Relaxed structures from a DFT study of the reaction O-SiH2(NHtBu)* + H → O-SiH(NHtBu)* + H2 (hydrogen abstraction by a radical; following O-H* + SiH2(NHtBu)2 → O-SiH2(NHtBu)* + tBuNH2; the grafted Si is bonded to one O of the surface) on α-cristobalite SiO2(101) with 4.9 single silanols per nm²

They can include metastable forms, forms that only their symmetry keeps from distorting, and reference structures, such as a clean host or a free molecule. Many lattices were held, and may come from another functional. Learned potentials proposed many of the starting structures, and made any amorphous part.

A slab (4 C, 26 H, 1 N, 64 O and 33 Si atoms, net moment 1 μB), relaxed in r2SCAN+rVV10 with the first 40 atoms held:
128
Lattice="12.8567 0 0 -2.0524 12.6918 0 0 0 25" pbc="T T F"
H 7.08 2.814 6
H 3.353 5.987 6
H -0.375 9.16 6
H 8.755 12.333 6
H 1.73 0.184 6.474
H 10.859 3.357 6.474
H 7.132 6.53 6.474
H 3.405 9.703 6.474
O 5.86 1.102 7.332
O 2.133 4.275 7.332
O 11.262 7.448 7.332
O 7.535 10.621 7.332
Si 6.589 2.542 7.355
Si 2.862 5.715 7.355
Si -0.866 8.888 7.355
Si 8.264 12.061 7.355
Si 2.254 0.295 7.843
O 9.267 0.518 7.774
Si 11.383 3.467 7.843
O 5.539 3.691 7.774
Si 7.656 6.64 7.843
O 1.812 6.864 7.774
Si 3.929 9.813 7.843
O 10.941 10.037 7.774
O 0 2.816 7.898
O 9.129 5.989 7.898
O 5.402 9.162 7.898
O 1.675 12.335 7.898
Si 5.232 0.017 8.345
O 2.383 1.84 8.29
Si 1.505 3.19 8.345
O 11.512 5.013 8.29
Si 10.634 6.363 8.345
O 7.785 8.186 8.29
Si 6.907 9.536 8.345
O 4.058 11.358 8.29
O 7.806 2.577 8.414
O 4.078 5.75 8.414
O 0.351 8.923 8.414
O 9.481 12.096 8.414
Si 9.109 1.722 8.848
O 10.409 2.679 8.864
Si 5.378 4.891 8.853
O 6.68 5.849 8.866
Si 1.65 8.066 8.852
O 2.956 9.018 8.868
Si 10.777 11.238 8.852
O -0.773 12.189 8.867
O 5.268 0.632 9.837
O 1.538 3.833 9.823
O 10.67 7.012 9.819
O 6.9 10.159 9.836
O 8.939 1.153 10.349
O 5.187 4.307 10.349
O 10.534 10.67 10.344
O 1.444 7.494 10.35
O 0.119 2.127 11.222
O 9.169 5.357 11.195
Si 9.98 6.759 11.249
Si 4.6 0.38 11.282
Si 0.875 3.56 11.263
O 5.457 8.536 11.321
Si 6.262 9.944 11.301
O 1.751 11.662 11.254
O 3.583 1.597 11.596
O -0.168 4.747 11.6
O 8.972 7.97 11.584
O 5.275 11.172 11.655
Si 9.426 1.398 11.874
Si 5.661 4.514 11.885
Si 1.91 7.683 11.889
Si 11.055 10.843 11.868
O -0.332 10.202 12.008
O 10.887 0.769 12.14
O 7.139 3.913 12.131
O 3.38 7.057 12.121
O 9.553 2.968 12.233
Si 8.681 4.321 12.349
O 5.769 6.083 12.256
O 2.032 9.238 12.309
O -1.663 12.402 12.277
O 5.747 0.407 12.428
Si 12.444 1.107 12.374
O 2.033 3.588 12.393
O 11.131 6.74 12.387
Si 4.918 7.447 12.397
O 7.444 9.955 12.404
Si 1.186 10.621 12.371
Si 3.352 2.715 12.746
Si -0.405 5.875 12.74
O 8.354 0.661 12.825
O 4.618 3.721 12.835
O 0.861 6.878 12.826
Si 8.751 9.072 12.754
O 10.031 10.058 12.846
Si 5.067 12.315 12.786
O -0.17 1.812 13.826
O 8.907 5.028 13.804
O 1.323 11.31 13.827
O 5.052 8.05 13.907
H 9.812 4.981 14.147
H 0.741 1.769 14.155
O 3.004 1.981 14.16
O -0.746 5.153 14.161
H 8.689 7.401 14.243
H 5.951 8.227 14.219
O 8.415 8.324 14.16
O 4.947 11.639 14.239
H 3.368 1.095 14.297
H -0.412 4.255 14.286
H 1.959 10.843 14.45
H 3.62 9.407 14.811
H 1.971 7.681 15.22
H 0.725 8.942 15.271
N 3.162 10.077 15.434
Si 4.193 11.462 15.678
C 1.458 8.395 15.871
H 3.337 12.659 15.947
C 2.461 9.346 16.523
H 0.921 7.826 16.635
H 4.003 7.835 16.717
H 1.039 10.963 16.801
C 3.466 8.545 17.352
C 1.735 10.364 17.396
H 4.198 9.209 17.82
H 2.439 11.041 17.891
H 2.955 7.982 18.138
H 1.167 9.853 18.176

A slab (4 C, 26 H, 1 N, 64 O and 33 Si atoms, net moment 1 μB), relaxed in r2SCAN+rVV10 with the first 40 atoms held:
128
Lattice="12.8567 0 0 -2.0524 12.6918 0 0 0 25" pbc="T T F"
H 7.08 2.814 6
H 3.353 5.987 6
H -0.375 9.16 6
H 8.755 12.333 6
H 1.73 0.184 6.474
H 10.859 3.357 6.474
H 7.132 6.53 6.474
H 3.405 9.703 6.474
O 5.86 1.102 7.332
O 2.133 4.275 7.332
O 11.262 7.448 7.332
O 7.535 10.621 7.332
Si 6.589 2.542 7.355
Si 2.862 5.715 7.355
Si -0.866 8.888 7.355
Si 8.264 12.061 7.355
Si 2.254 0.294 7.843
O 9.266 0.518 7.774
Si 11.383 3.467 7.843
O 5.539 3.691 7.774
Si 7.656 6.64 7.843
O 1.812 6.864 7.774
Si 3.929 9.813 7.843
O 10.942 10.037 7.774
O 0 2.816 7.898
O 9.129 5.989 7.898
O 5.402 9.162 7.898
O 1.675 12.335 7.898
Si 5.232 0.017 8.345
O 2.383 1.84 8.29
Si 1.505 3.19 8.345
O 11.512 5.013 8.29
Si 10.634 6.363 8.345
O 7.785 8.186 8.29
Si 6.907 9.536 8.345
O 4.058 11.358 8.29
O 7.806 2.577 8.414
O 4.078 5.75 8.414
O 0.351 8.923 8.414
O 9.48 12.096 8.414
Si 9.109 1.722 8.849
O 10.409 2.679 8.864
Si 5.378 4.891 8.854
O 6.679 5.849 8.866
Si 1.65 8.066 8.853
O 2.956 9.018 8.868
Si 10.776 11.238 8.852
O -0.773 12.188 8.867
O 5.27 0.634 9.836
O 1.54 3.834 9.823
O 10.672 7.013 9.819
O 6.901 10.158 9.837
O 8.94 1.155 10.349
O 10.53 10.671 10.344
O 5.187 4.309 10.351
O 1.443 7.495 10.351
O 0.126 2.125 11.222
O 9.173 5.355 11.192
Si 9.983 6.758 11.248
O 1.757 11.659 11.248
Si 4.602 0.379 11.28
Si 0.879 3.559 11.263
O 5.462 8.532 11.325
Si 6.265 9.942 11.303
O 3.581 1.592 11.597
O -0.165 4.744 11.603
O 8.973 7.967 11.585
O 5.277 11.169 11.658
Si 9.429 1.398 11.874
Si 5.662 4.512 11.888
Si 1.91 7.683 11.89
Si 11.055 10.842 11.866
O -0.332 10.2 11.996
O 10.89 0.77 12.137
O 7.142 3.914 12.13
O 3.38 7.058 12.12
O 9.555 2.968 12.235
Si 8.684 4.322 12.348
O 5.766 6.08 12.266
O 2.031 9.238 12.312
O -1.662 12.4 12.279
O 5.751 0.409 12.423
Si 12.447 1.106 12.374
O 2.039 3.588 12.393
O 11.133 6.737 12.386
Si 4.917 7.446 12.402
O 7.448 9.954 12.404
Si 1.184 10.62 12.364
Si 3.354 2.71 12.747
Si -0.403 5.873 12.741
O 8.358 0.66 12.825
O 4.624 3.71 12.838
O 0.863 6.877 12.828
Si 8.754 9.069 12.755
O 10.034 10.055 12.846
Si 5.07 12.316 12.784
O -0.168 1.812 13.826
O 8.909 5.032 13.802
O 1.312 11.316 13.818
O 5.045 8.053 13.911
H 9.814 4.985 14.146
H 0.742 1.77 14.156
O 3.004 1.976 14.16
O -0.743 5.151 14.162
H 8.685 7.396 14.239
H 5.943 8.23 14.227
O 8.419 8.321 14.161
O 4.945 11.642 14.239
H 3.361 1.087 14.292
H -0.414 4.251 14.285
H 1.941 10.849 14.447
H 3.625 9.419 14.837
H 1.967 7.7 15.244
H 0.715 8.954 15.286
N 3.153 10.094 15.445
Si 4.151 11.507 15.662
H 5.313 0.005 15.854
C 1.45 8.415 15.891
C 2.446 9.377 16.537
H 0.914 7.848 16.657
H 3.994 7.875 16.761
H 1.016 10.991 16.787
C 3.447 8.589 17.384
C 1.713 10.405 17.392
H 4.171 9.261 17.853
H 2.416 11.092 17.877
H 2.932 8.031 18.171
H 1.146 9.903 18.18
